Relaxed structures from a DFT study of an adatom of O on free-standing monolayer antimonene (buckled honeycomb)

They can include metastable forms and reference structures, such as a clean host or a free molecule. Learned potentials proposed many of the starting structures, and made any amorphous part.

A slab (OSb72, charge +2), relaxed in r2SCAN+rVV10:
73
Lattice="24.4254 0 0 -12.2127 21.153 0 0 0 18" pbc="T T F"
Sb 7.969 21.013 7.862
Sb 0.207 0.359 8.012
Sb 10.13 17.705 8.015
Sb -1.722 3.546 8.105
Sb 18.384 3.452 8.103
Sb 8.123 14.159 8.141
Sb 5.884 17.518 8.079
Sb 3.924 21.06 8.115
Sb 10.208 3.518 8.25
Sb 14.281 3.484 8.176
Sb 16.344 7.02 8.21
Sb 8.174 7.074 8.241
Sb 12.255 7.055 8.171
Sb 6.111 10.617 8.231
Sb 10.201 10.612 8.157
Sb 14.284 10.588 8.232
Sb 4.004 14.06 8.233
Sb 12.245 14.158 8.194
Sb 1.851 17.538 8.201
Sb 6.164 3.562 8.347
Sb 4.127 7.101 8.341
Sb -0.106 14.033 8.343
Sb -2.168 17.586 8.349
Sb -0.039 21.128 8.258
Sb 8.14 0.006 8.371
Sb 2.192 3.642 8.361
Sb -3.943 6.925 8.394
Sb 0.032 7.113 8.383
Sb -6.07 10.544 8.407
Sb -2.093 10.531 8.442
Sb 2.016 10.566 8.35
Sb -8.151 14.167 8.431
Sb -8.062 21.15 8.407
Sb -4.149 14.071 8.469
Sb -6.204 17.608 8.474
Sb -10.224 17.809 8.473
O 23.184 1.627 8.905
Sb 7.977 18.712 9.599
Sb 18.26 1.056 9.656
Sb 10.16 15.392 9.732
Sb 11.827 19.253 9.731
Sb 14.241 1.161 9.845
Sb 20.503 4.344 9.815
Sb 16.356 4.621 9.783
Sb 12.275 4.714 9.819
Sb 14.279 8.2 9.826
Sb 10.236 8.27 9.809
Sb 8.181 11.819 9.794
Sb 12.207 11.786 9.813
Sb 6.067 15.257 9.81
Sb 3.917 18.729 9.766
Sb 10.21 1.207 9.936
Sb 2.081 1.255 9.935
Sb 8.23 4.751 9.914
Sb 18.339 8.09 9.945
Sb 6.19 8.298 9.906
Sb 4.091 11.752 9.917
Sb 1.974 15.235 9.887
Sb -0.084 18.784 9.9
Sb 21.763 0.572 10.028
Sb 6.157 1.244 10.021
Sb 0.073 4.718 9.955
Sb 4.194 4.789 10.021
Sb 2.098 8.239 10.007
Sb -0.019 11.713 10.014
Sb 16.232 11.725 9.972
Sb -2.076 15.266 10.025
Sb 14.122 15.364 9.975
Sb -4.128 18.825 10.03
Sb -2.014 8.17 10.079
Sb -4.105 11.715 10.104
Sb -6.16 15.279 10.133
Sb -8.196 18.877 10.138

A slab (OSb72, charge +2), relaxed in r2SCAN+rVV10:
73
Lattice="24.4254 0 0 -12.2127 21.153 0 0 0 18" pbc="T T F"
Sb 14.269 3.489 7.849
Sb 6.036 3.51 7.909
Sb 10.156 3.481 7.872
Sb 18.403 3.536 7.854
Sb 8.111 7.017 7.905
Sb 12.222 7.014 7.904
Sb 16.329 7.02 7.936
Sb 4.036 7.101 7.928
Sb 0.004 7.205 7.949
Sb 11.981 20.596 7.91
Sb -4.038 7.124 7.964
Sb 10.169 10.514 7.986
Sb 14.281 10.504 8.009
Sb -6.089 10.622 8.009
Sb 6.084 10.595 7.958
Sb -2.044 10.685 8.036
Sb 2.044 10.695 8.006
Sb -0.007 21.11 8.025
Sb 4.189 21.109 8.009
Sb -1.984 3.586 8.129
Sb 1.991 3.58 8.08
Sb 12.229 13.959 8.082
Sb 8.131 14.062 8.059
Sb 16.288 14.087 8.083
Sb -4.092 14.18 8.132
Sb 0 14.19 8.131
Sb 4.098 14.196 8.097
Sb 2.061 17.664 8.147
Sb -4.207 21.112 8.062
Sb 10.122 17.425 8.195
Sb 14.249 17.496 8.157
Sb -6.202 17.679 8.187
Sb -2.077 17.661 8.155
Sb 6.211 17.719 8.195
Sb -8.576 21.137 8.243
Sb 8.795 21.091 8.358
O -0.015 0.917 9.366
Sb 18.466 1.248 9.511
Sb 12.213 4.645 9.495
Sb 16.299 4.626 9.511
Sb 8.126 4.656 9.518
Sb 5.929 1.234 9.618
Sb 10.125 1.211 9.591
Sb 14.296 1.222 9.567
Sb 4.108 4.779 9.596
Sb 20.296 4.781 9.602
Sb 10.162 8.131 9.56
Sb 14.26 8.117 9.586
Sb 6.1 8.224 9.554
Sb 18.321 8.241 9.594
Sb -2.034 8.314 9.622
Sb 2.056 8.325 9.593
Sb 8.127 11.678 9.633
Sb 0.024 4.934 9.657
Sb 12.216 11.588 9.668
Sb 16.279 11.707 9.671
Sb -4.097 11.79 9.698
Sb 0.008 11.801 9.692
Sb 4.11 11.796 9.652
Sb 6.169 15.306 9.741
Sb 10.191 15.057 9.765
Sb 14.223 15.134 9.759
Sb -6.168 15.296 9.77
Sb -2.053 15.32 9.786
Sb 2.061 15.318 9.772
Sb 12.175 18.593 9.822
Sb -4.127 18.842 9.786
Sb -0.007 18.845 9.752
Sb 4.103 18.865 9.77
Sb 8.272 18.746 9.93
Sb -8.273 18.784 9.858
Sb 1.926 1.516 10.018
Sb 22.562 1.605 10.151

A slab (OSb72, charge +2), relaxed in r2SCAN+rVV10:
73
Lattice="24.4254 0 0 -12.2127 21.153 0 0 0 18" pbc="T T F"
Sb 8.115 0.018 7.623
Sb 14.228 3.533 7.604
Sb 10.113 3.554 7.646
Sb 16.268 7.068 7.604
Sb -6.099 10.586 7.58
Sb 14.193 10.621 7.648
Sb -4.043 14.092 7.598
Sb 16.256 14.12 7.625
Sb -2.011 17.611 7.597
Sb -0.001 21.144 7.579
Sb 12.153 7.087 7.65
Sb -6.142 17.649 7.659
Sb -4.042 7.06 7.777
Sb -1.976 10.531 7.795
Sb 0.056 14.071 7.788
Sb 2.106 17.601 7.794
Sb 4.081 21.127 7.777
Sb 18.332 3.52 7.86
Sb 6.02 3.556 7.924
Sb 8.075 7.08 7.873
Sb 10.12 10.621 7.873
Sb 12.145 14.163 7.925
Sb 4.027 0.016 7.964
Sb 2.058 10.537 8.018
Sb 6.09 10.587 8.033
Sb 4.118 14.104 8.018
Sb 14.212 17.661 7.966
Sb 0.021 6.939 8.147
Sb 4.033 7.039 8.099
Sb 8.134 14.142 8.1
Sb 6.215 17.666 8.147
Sb 20.403 0.038 8.33
Sb 1.982 3.468 8.323
Sb 22.379 3.468 8.329
Sb 10.202 17.702 8.323
Sb 24.408 0.012 8.779
Sb 10.206 1.153 9.233
Sb 12.211 4.694 9.248
Sb 14.254 8.233 9.249
Sb 16.317 11.741 9.234
Sb -6.068 15.244 9.239
Sb -4.021 18.788 9.237
Sb 14.2 1.188 9.273
Sb 16.205 4.748 9.303
Sb 18.284 8.265 9.274
Sb -4.087 11.751 9.274
Sb -2.042 15.283 9.288
Sb -0.006 18.819 9.273
Sb 6.223 1.119 9.444
Sb 8.196 4.669 9.439
Sb 10.222 8.201 9.426
Sb 12.268 11.722 9.441
Sb 14.355 15.208 9.446
Sb -2.102 8.244 9.54
Sb -0.03 11.77 9.513
Sb 2.006 15.296 9.513
Sb -8.029 18.739 9.494
Sb 4.023 18.852 9.54
Sb 18.13 1.225 9.59
Sb 20.217 4.844 9.59
Sb 2.036 8.235 9.747
Sb 6.154 8.21 9.651
Sb 8.18 11.72 9.652
Sb 4.073 11.751 9.676
Sb 6.1 15.273 9.748
Sb 4.151 4.693 9.76
Sb 10.225 15.213 9.762
Sb 2.326 1.12 9.965
Sb -0.014 4.7 9.964
Sb 12.404 18.582 9.966
Sb 8.136 18.814 9.964
O 23.44 0.579 10.421
Sb 21.73 1.558 10.393

A slab (OSb72), relaxed in r2SCAN+rVV10:
73
Lattice="24.4254 0 0 -12.2127 21.153 0 0 0 18" pbc="T T F"
Sb -6.093 10.569 7.536
Sb -4.038 14.083 7.535
Sb -2.003 17.61 7.536
Sb 0.012 21.146 7.538
Sb 8.119 0.013 7.584
Sb 10.137 3.54 7.583
Sb 14.254 3.523 7.577
Sb 16.289 7.047 7.576
Sb 12.18 7.07 7.575
Sb 14.216 10.604 7.577
Sb 16.262 14.116 7.579
Sb -6.131 17.643 7.62
Sb 8.096 7.062 7.745
Sb -1.975 10.515 7.718
Sb 10.144 10.61 7.741
Sb 0.056 14.069 7.685
Sb 2.117 17.606 7.714
Sb 6.031 3.536 7.849
Sb -4.04 7.035 7.766
Sb 12.167 14.161 7.84
Sb 4.099 21.135 7.763
Sb 18.359 3.503 7.866
Sb 2.055 10.526 7.875
Sb 6.101 10.579 7.861
Sb 4.123 14.109 7.872
Sb 4.026 0.007 7.959
Sb 4.036 7.02 7.969
Sb 8.151 14.147 7.961
Sb 14.221 17.664 7.955
Sb 0.02 6.916 8.083
Sb 6.232 17.678 8.075
Sb 1.982 3.446 8.296
Sb 10.22 17.714 8.288
Sb 20.421 0.04 8.359
Sb 22.389 3.446 8.364
Sb 24.417 0.006 8.82
Sb 10.194 1.163 9.163
Sb 14.185 1.191 9.224
Sb 12.202 4.704 9.172
Sb 14.241 8.235 9.169
Sb 18.273 8.274 9.224
Sb 16.302 11.744 9.158
Sb -4.087 11.755 9.188
Sb -6.074 15.244 9.166
Sb -2.044 15.282 9.189
Sb -4.025 18.791 9.168
Sb -0.01 18.815 9.188
Sb 8.187 4.686 9.326
Sb 16.206 4.746 9.265
Sb 10.204 8.212 9.29
Sb 12.248 11.721 9.319
Sb 6.215 1.137 9.387
Sb -0.024 11.772 9.38
Sb 14.335 15.202 9.38
Sb 2.006 15.288 9.377
Sb 6.143 8.224 9.474
Sb -2.093 8.257 9.464
Sb 8.164 11.723 9.47
Sb 4.072 11.752 9.487
Sb -8.026 18.735 9.454
Sb 4.016 18.837 9.459
Sb 18.12 1.224 9.576
Sb 20.212 4.847 9.579
Sb 2.043 8.248 9.602
Sb 10.204 15.202 9.642
Sb 6.093 15.26 9.596
Sb 4.149 4.716 9.652
Sb -0.004 4.721 9.924
Sb 8.121 18.794 9.917
Sb 2.33 1.137 9.956
Sb 12.393 18.566 9.95
Sb 21.735 1.549 10.412
O 23.443 0.564 10.465

A slab (OSb72, charge +1, net moment 1 μB), relaxed in r2SCAN+rVV10:
73
Lattice="24.4254 0 0 -12.2127 21.153 0 0 0 18" pbc="T T F"
Sb 8.123 0.015 7.596
Sb 10.129 3.547 7.623
Sb 14.24 3.527 7.606
Sb 12.167 7.077 7.63
Sb 16.277 7.055 7.607
Sb -6.097 10.575 7.568
Sb 14.205 10.608 7.625
Sb -4.04 14.085 7.57
Sb 16.258 14.112 7.599
Sb -6.133 17.642 7.625
Sb -2.003 17.609 7.569
Sb 0.009 21.145 7.567
Sb 0.055 14.071 7.745
Sb -4.045 7.052 7.775
Sb 8.089 7.073 7.818
Sb -1.976 10.526 7.763
Sb 10.132 10.614 7.818
Sb 2.113 17.603 7.763
Sb 4.091 21.131 7.779
Sb 4.029 0.01 7.934
Sb 6.03 3.548 7.877
Sb 18.343 3.513 7.873
Sb 12.154 14.158 7.88
Sb 14.214 17.659 7.94
Sb 4.037 7.033 8.033
Sb 2.055 10.533 7.953
Sb 6.096 10.583 7.954
Sb 4.117 14.104 7.951
Sb 8.14 14.142 8.032
Sb 0.02 6.932 8.113
Sb 6.222 17.671 8.112
Sb 20.415 0.044 8.345
Sb 1.984 3.464 8.292
Sb 22.383 3.466 8.343
Sb 10.205 17.706 8.296
Sb 24.402 0.017 8.779
Sb 10.198 1.155 9.202
Sb 12.205 4.697 9.226
Sb 14.247 8.233 9.227
Sb 16.31 11.744 9.204
Sb -4.088 11.754 9.238
Sb -6.074 15.246 9.197
Sb -2.046 15.284 9.244
Sb -4.027 18.789 9.196
Sb -0.008 18.815 9.238
Sb 14.193 1.187 9.261
Sb 16.204 4.744 9.299
Sb 18.278 8.269 9.261
Sb 6.215 1.125 9.4
Sb 8.189 4.675 9.386
Sb 10.211 8.207 9.373
Sb 12.258 11.724 9.388
Sb 14.344 15.208 9.404
Sb -2.098 8.252 9.505
Sb -0.028 11.772 9.455
Sb 2.005 15.292 9.454
Sb -8.03 18.738 9.45
Sb 4.022 18.844 9.507
Sb 18.129 1.223 9.591
Sb 20.216 4.851 9.586
Sb 6.148 8.217 9.569
Sb 8.17 11.723 9.569
Sb 4.072 11.75 9.589
Sb 4.151 4.702 9.696
Sb 2.04 8.24 9.676
Sb 10.214 15.209 9.698
Sb 6.095 15.266 9.674
Sb 2.326 1.127 9.93
Sb -0.003 4.711 9.936
Sb 12.397 18.58 9.936
Sb 8.13 18.805 9.937
O 23.447 0.578 10.433
Sb 21.737 1.561 10.4

A slab (OSb72), relaxed in HSE06:
73
Lattice="24.4802 0 0 -12.2401 21.2005 0 0 0 18" pbc="T T F"
Sb 12.25 -0.001 7.529
Sb -6.115 10.593 7.529
Sb -4.057 14.117 7.516
Sb -2.014 17.655 7.516
Sb 8.132 0.015 7.566
Sb 10.157 3.55 7.562
Sb 14.285 3.534 7.582
Sb 12.206 7.087 7.559
Sb 16.321 7.062 7.583
Sb 14.244 10.63 7.566
Sb 16.292 14.15 7.57
Sb -6.152 17.685 7.607
Sb 8.111 7.08 7.709
Sb -1.991 10.54 7.695
Sb 10.164 10.638 7.713
Sb 0.048 14.107 7.653
Sb 2.117 17.655 7.698
Sb 6.039 3.545 7.821
Sb -4.06 7.047 7.774
Sb 2.052 10.554 7.836
Sb 6.11 10.607 7.82
Sb 4.127 14.147 7.839
Sb 12.189 14.199 7.829
Sb 4.108 21.192 7.777
Sb 18.393 3.514 7.893
Sb 4.038 7.036 7.931
Sb 8.166 14.186 7.938
Sb 4.027 0.009 7.951
Sb 14.245 17.707 7.955
Sb 0.01 6.935 8.062
Sb 6.239 17.724 8.069
Sb 1.977 3.453 8.29
Sb 10.237 17.761 8.296
Sb 20.456 0.048 8.388
Sb 22.426 3.46 8.385
Sb 24.466 0.008 8.859
Sb 10.209 1.17 9.134
Sb 12.218 4.719 9.148
Sb 14.262 8.259 9.15
Sb 16.332 11.774 9.137
Sb -6.092 15.281 9.14
Sb -4.04 18.836 9.138
Sb 14.206 1.196 9.215
Sb 10.216 8.235 9.248
Sb 18.308 8.299 9.214
Sb -4.1 11.786 9.159
Sb -2.053 15.319 9.151
Sb -0.017 18.859 9.16
Sb 8.196 4.703 9.283
Sb 16.231 4.762 9.266
Sb 12.265 11.75 9.289
Sb -0.027 11.802 9.333
Sb 2.005 15.322 9.335
Sb 6.224 1.146 9.355
Sb 6.15 8.246 9.42
Sb -2.098 8.283 9.439
Sb 4.076 11.78 9.434
Sb 8.173 11.75 9.424
Sb 14.36 15.238 9.361
Sb -8.048 18.781 9.433
Sb 4.017 18.876 9.444
Sb 18.152 1.23 9.592
Sb 4.155 4.733 9.611
Sb 20.251 4.866 9.59
Sb 2.046 8.272 9.554
Sb 10.218 15.235 9.619
Sb 6.098 15.292 9.56
Sb 2.343 1.148 9.947
Sb -0.003 4.748 9.907
Sb 8.126 18.83 9.913
Sb 12.418 18.599 9.951
Sb 21.783 1.558 10.428
O 23.485 0.577 10.484

A slab (OSb72, charge -1, net moment 1 μB), relaxed in r2SCAN+rVV10:
73
Lattice="24.4254 0 0 -12.2127 21.153 0 0 0 18" pbc="T T F"
Sb 4.057 14.087 7.521
Sb 12.209 -0.002 7.596
Sb 10.174 3.517 7.62
Sb 14.279 3.537 7.65
Sb 8.13 7.061 7.606
Sb 12.237 7.071 7.637
Sb 6.098 10.577 7.553
Sb 10.196 10.602 7.611
Sb -0.057 14.081 7.628
Sb 8.16 14.114 7.609
Sb 2.008 17.647 7.552
Sb 16.291 0.024 7.653
Sb 1.98 10.513 7.692
Sb -2.123 17.628 7.734
Sb 6.138 17.66 7.68
Sb 4.035 7.03 7.776
Sb 16.314 7.065 7.783
Sb -2.067 10.52 7.828
Sb 14.272 10.604 7.758
Sb 18.316 10.573 7.847
Sb -4.135 14.116 7.839
Sb 12.25 14.169 7.82
Sb -4.114 21.14 7.805
Sb 6.056 3.498 7.873
Sb 18.385 3.534 7.86
Sb -4.051 7.046 7.944
Sb -8.138 14.136 7.924
Sb 20.394 0.009 7.998
Sb 10.198 17.679 7.981
Sb -0.022 6.919 8.074
Sb -6.234 17.692 8.101
Sb -1.968 3.438 8.27
Sb -10.217 17.747 8.271
Sb 3.954 0.057 8.415
Sb 2.031 3.409 8.397
Sb 0.001 0.002 8.774
Sb 14.222 1.167 9.239
Sb 12.211 4.701 9.228
Sb 10.167 8.245 9.212
Sb 6.137 8.275 9.239
Sb 8.115 11.747 9.192
Sb 4.072 11.771 9.177
Sb 6.066 15.237 9.186
Sb 2.034 15.275 9.151
Sb 0.015 18.807 9.222
Sb 4.016 18.794 9.217
Sb 10.22 1.194 9.269
Sb 8.198 4.741 9.279
Sb 14.218 8.225 9.331
Sb 12.183 11.748 9.326
Sb 0.018 11.789 9.323
Sb -2 15.276 9.344
Sb 18.223 1.163 9.435
Sb 16.254 4.692 9.365
Sb -4.071 11.754 9.449
Sb 10.109 15.206 9.393
Sb 18.294 8.233 9.478
Sb 2.082 8.267 9.451
Sb 16.263 11.742 9.458
Sb 8.041 18.747 9.502
Sb -4.021 18.837 9.489
Sb 6.296 1.246 9.611
Sb 20.296 4.72 9.617
Sb 4.214 4.845 9.593
Sb -2.054 8.264 9.57
Sb -6.095 15.244 9.574
Sb 14.229 15.213 9.591
Sb -0.003 4.72 9.909
Sb 12.061 18.571 9.948
Sb -8.14 18.798 9.931
Sb 22.108 1.172 9.957
O 0.929 0.56 10.466
Sb 2.637 1.539 10.479

A slab (OSb72, charge -1, net moment 1 μB), relaxed in r2SCAN+rVV10:
73
Lattice="24.4254 0 0 -12.2127 21.153 0 0 0 18" pbc="T T F"
Sb 12.217 0.019 7.53
Sb 16.312 0.027 7.54
Sb 20.386 0.028 7.54
Sb -4.085 14.086 7.542
Sb 0.011 14.072 7.522
Sb -2.03 17.623 7.502
Sb 2.064 17.629 7.51
Sb 8.131 0.018 7.573
Sb 10.154 3.547 7.637
Sb 14.231 3.547 7.599
Sb 18.316 3.547 7.597
Sb -0.008 7.013 7.561
Sb 20.337 7.048 7.609
Sb 16.267 7.062 7.648
Sb -2.045 10.538 7.565
Sb 2.041 10.508 7.621
Sb 18.294 10.582 7.612
Sb 4.09 14.088 7.585
Sb 16.255 14.11 7.639
Sb -6.127 17.627 7.574
Sb 6.168 17.653 7.599
Sb 4.048 0.014 7.653
Sb -2.035 3.529 7.695
Sb 6.071 3.535 7.699
Sb 4.062 7.018 7.712
Sb 8.123 7.059 7.726
Sb 12.191 7.069 7.692
Sb 6.107 10.567 7.694
Sb 10.167 10.581 7.732
Sb 14.223 10.586 7.692
Sb 8.15 14.103 7.686
Sb 12.197 14.114 7.72
Sb 10.204 17.65 7.697
Sb 14.223 17.653 7.694
Sb -0.014 0.062 7.808
Sb 1.975 3.509 7.816
Sb -2.025 15.272 9.121
Sb 2.025 15.286 9.141
Sb -4.049 18.79 9.146
Sb 0.013 18.798 9.112
Sb 4.08 18.824 9.147
Sb 10.191 1.152 9.187
Sb 14.252 1.164 9.166
Sb 18.371 1.166 9.163
Sb 16.274 4.686 9.229
Sb 20.325 4.715 9.246
Sb -2.004 8.185 9.186
Sb 18.323 8.24 9.238
Sb -0.014 11.736 9.17
Sb -4.062 11.756 9.185
Sb 4.04 11.765 9.248
Sb -6.082 15.279 9.193
Sb 6.081 15.302 9.235
Sb 8.16 18.91 9.23
Sb 6.12 1.143 9.252
Sb 8.134 4.681 9.303
Sb 12.208 4.684 9.257
Sb 1.953 8.155 9.253
Sb 6.075 8.23 9.332
Sb 10.168 8.224 9.339
Sb 14.249 8.225 9.294
Sb 8.119 11.766 9.324
Sb 12.21 11.762 9.336
Sb 16.293 11.765 9.262
Sb 10.157 15.304 9.322
Sb 14.259 15.295 9.299
Sb -8.109 18.807 9.25
Sb 2.078 1.149 9.406
Sb 4.061 4.692 9.361
Sb 12.213 18.816 9.352
Sb 22.623 1.396 9.622
Sb -0.076 4.386 9.631
O -0.386 2.569 10.498

A slab (OSb72, charge -1, net moment 1 μB), relaxed in r2SCAN+rVV10:
73
Lattice="24.4254 0 0 -12.2127 21.153 0 0 0 18" pbc="T T F"
O 9.403 19.116 7.385
Sb 10.682 17.668 7.64
Sb 0.143 0.049 8.257
Sb 8.314 20.598 8.31
Sb 22.351 3.461 8.363
Sb 8.02 14.173 8.423
Sb 12.151 14.229 8.448
Sb -9.995 17.644 8.445
Sb 2.116 3.536 8.469
Sb -0.007 7.019 8.47
Sb 20.314 6.983 8.532
Sb -2.058 10.557 8.548
Sb 10.191 10.594 8.537
Sb 4.188 0.012 8.607
Sb 4.11 7.075 8.573
Sb 18.301 10.545 8.599
Sb 2.017 10.567 8.561
Sb 6.109 10.623 8.58
Sb 14.22 10.625 8.611
Sb -8.138 14.095 8.578
Sb -4.086 14.106 8.638
Sb 18.322 3.342 8.685
Sb 6.173 3.539 8.691
Sb 12.227 7.035 8.705
Sb 16.258 7.018 8.674
Sb 8.166 7.068 8.668
Sb -0.03 14.104 8.659
Sb 4.011 14.14 8.656
Sb -6.044 17.656 8.691
Sb 8.206 0.015 8.806
Sb 10.22 3.527 8.808
Sb 14.279 3.477 8.811
Sb 1.971 17.636 8.758
Sb -2.035 17.654 8.769
Sb 12.247 0.008 8.857
Sb 6.104 17.673 8.863
Sb 4.147 21.112 8.871
Sb 10.02 15.728 9.75
Sb 12.205 18.806 9.783
Sb 22.411 1.015 9.854
Sb -0.033 4.61 10.009
Sb 2.034 1.175 10.063
Sb 20.42 4.61 10.123
Sb -2.044 8.166 10.108
Sb 2 8.188 10.137
Sb 8.181 11.866 10.112
Sb 12.153 11.901 10.139
Sb 14.208 15.332 10.095
Sb 4.056 4.727 10.192
Sb 18.345 8.191 10.215
Sb 6.105 8.285 10.222
Sb -4.077 11.717 10.2
Sb -0.029 11.699 10.196
Sb 4.04 11.741 10.199
Sb 16.282 11.76 10.216
Sb -6.137 15.266 10.247
Sb -8.125 18.824 10.236
Sb 6.114 1.206 10.333
Sb 16.376 4.669 10.326
Sb 8.152 4.757 10.346
Sb 10.19 8.306 10.252
Sb 14.246 8.287 10.274
Sb -2.067 15.243 10.3
Sb 6.108 15.198 10.274
Sb 1.981 15.25 10.319
Sb 12.258 4.733 10.399
Sb 3.998 18.738 10.439
Sb -4.072 18.796 10.396
Sb -0.019 18.782 10.43
Sb 18.439 1.055 10.451
Sb 10.209 1.197 10.457
Sb 14.315 1.153 10.471
Sb 7.817 19.092 10.615

A slab (OSb72, charge -1, net moment 1 μB), relaxed in r2SCAN+rVV10:
73
Lattice="24.4254 0 0 -12.2127 21.153 0 0 0 18" pbc="T T F"
Sb -4.063 14.074 7.515
Sb -2.009 17.631 7.508
Sb 0.008 21.15 7.547
Sb 8.126 0.022 7.598
Sb 10.143 3.539 7.606
Sb 14.25 3.515 7.598
Sb 12.183 7.07 7.618
Sb 16.297 7.056 7.602
Sb -6.098 10.575 7.56
Sb 14.221 10.603 7.614
Sb 0.056 14.069 7.624
Sb 16.258 14.103 7.607
Sb -6.147 17.649 7.645
Sb -1.983 10.502 7.717
Sb 2.126 17.619 7.705
Sb 6.029 3.536 7.829
Sb -4.032 7.021 7.799
Sb 8.103 7.068 7.765
Sb 2.06 10.517 7.847
Sb 10.144 10.604 7.771
Sb 4.137 14.11 7.843
Sb 12.167 14.164 7.834
Sb 4.116 21.136 7.791
Sb 18.375 3.495 7.882
Sb 4.043 7.045 7.946
Sb 6.107 10.581 7.859
Sb 8.134 14.13 7.948
Sb 4.023 0.005 7.964
Sb 14.219 17.665 7.963
Sb 0.015 6.914 8.106
Sb 6.231 17.681 8.096
Sb 1.961 3.444 8.273
Sb 10.211 17.733 8.268
Sb 20.459 0.056 8.419
Sb 22.398 3.401 8.423
Sb 0.002 0.005 8.75
Sb -2.036 15.28 9.132
Sb 10.199 1.162 9.184
Sb 14.191 1.186 9.238
Sb 12.205 4.693 9.198
Sb 14.252 8.236 9.202
Sb 18.282 8.268 9.246
Sb 16.306 11.742 9.196
Sb -4.082 11.77 9.188
Sb -6.07 15.238 9.172
Sb -4.018 18.793 9.165
Sb -0.021 18.803 9.175
Sb 8.166 4.684 9.33
Sb 16.222 4.737 9.27
Sb 10.202 8.211 9.323
Sb 12.24 11.74 9.338
Sb -0.02 11.789 9.338
Sb 1.994 15.28 9.332
Sb 6.205 1.155 9.389
Sb 14.314 15.205 9.395
Sb 6.13 8.225 9.476
Sb -2.089 8.261 9.484
Sb 8.155 11.734 9.48
Sb 4.066 11.756 9.463
Sb -8.043 18.744 9.471
Sb 4.012 18.831 9.472
Sb 18.122 1.235 9.611
Sb 4.138 4.719 9.609
Sb 20.203 4.838 9.616
Sb 2.056 8.261 9.589
Sb 6.085 15.244 9.586
Sb 10.196 15.217 9.611
Sb 2.316 1.159 9.935
Sb 0.006 4.709 9.935
Sb 12.365 18.57 9.932
Sb 8.133 18.791 9.926
O 23.495 0.526 10.455
Sb 21.793 1.515 10.492

A slab (OSb72, charge -1, net moment 1 μB), relaxed in HSE06:
73
Lattice="24.4802 0 0 -12.2401 21.2005 0 0 0 18" pbc="T T F"
Sb 4.081 14.114 7.514
Sb 2.023 17.686 7.527
Sb 16.332 0.018 7.626
Sb 10.203 3.524 7.606
Sb 14.317 3.539 7.617
Sb 8.156 7.078 7.612
Sb 12.269 7.084 7.614
Sb 6.125 10.598 7.569
Sb 10.225 10.624 7.611
Sb -0.044 14.111 7.592
Sb 8.187 14.139 7.616
Sb 0.005 21.198 7.576
Sb 16.362 7.08 7.736
Sb 2.004 10.535 7.686
Sb 14.312 10.627 7.724
Sb -2.117 17.671 7.7
Sb 6.159 17.692 7.671
Sb 18.438 3.537 7.803
Sb 4.057 7.043 7.789
Sb -2.058 10.543 7.794
Sb -6.11 10.597 7.802
Sb -4.134 14.147 7.795
Sb 12.283 14.198 7.798
Sb -4.122 21.19 7.789
Sb 6.076 3.508 7.874
Sb -4.045 7.064 7.895
Sb -8.148 14.167 7.883
Sb 20.452 0.001 7.968
Sb 10.231 17.714 7.979
Sb -0.004 6.939 8.058
Sb -6.239 17.732 8.072
Sb -1.953 3.441 8.237
Sb -10.234 17.793 8.26
Sb 3.963 0.062 8.426
Sb 2.053 3.415 8.411
Sb -12.228 21.198 8.803
Sb 2.042 15.309 9.113
Sb 10.249 1.193 9.237
Sb 14.266 1.17 9.202
Sb 12.253 4.709 9.191
Sb 6.162 8.29 9.241
Sb 10.208 8.259 9.195
Sb 4.088 11.801 9.169
Sb 8.148 11.771 9.191
Sb 6.087 15.271 9.174
Sb 0.023 18.845 9.183
Sb 4.031 18.836 9.185
Sb 8.227 4.745 9.263
Sb 16.31 4.701 9.302
Sb 14.268 8.24 9.281
Sb 0.023 11.818 9.282
Sb 12.231 11.775 9.295
Sb -1.997 15.309 9.289
Sb 18.279 1.171 9.38
Sb 18.349 8.248 9.416
Sb 2.092 8.287 9.439
Sb -4.071 11.782 9.394
Sb 16.315 11.768 9.402
Sb 10.15 15.238 9.376
Sb -4.021 18.873 9.449
Sb 20.35 4.728 9.549
Sb -2.055 8.283 9.524
Sb 14.275 15.244 9.548
Sb -6.099 15.275 9.521
Sb 8.065 18.792 9.476
Sb 6.319 1.248 9.595
Sb 4.237 4.853 9.593
Sb 22.148 1.183 9.923
Sb -0.003 4.736 9.881
Sb 12.098 18.596 9.941
Sb -8.141 18.83 9.905
O 0.938 0.569 10.478
Sb 2.643 1.538 10.486
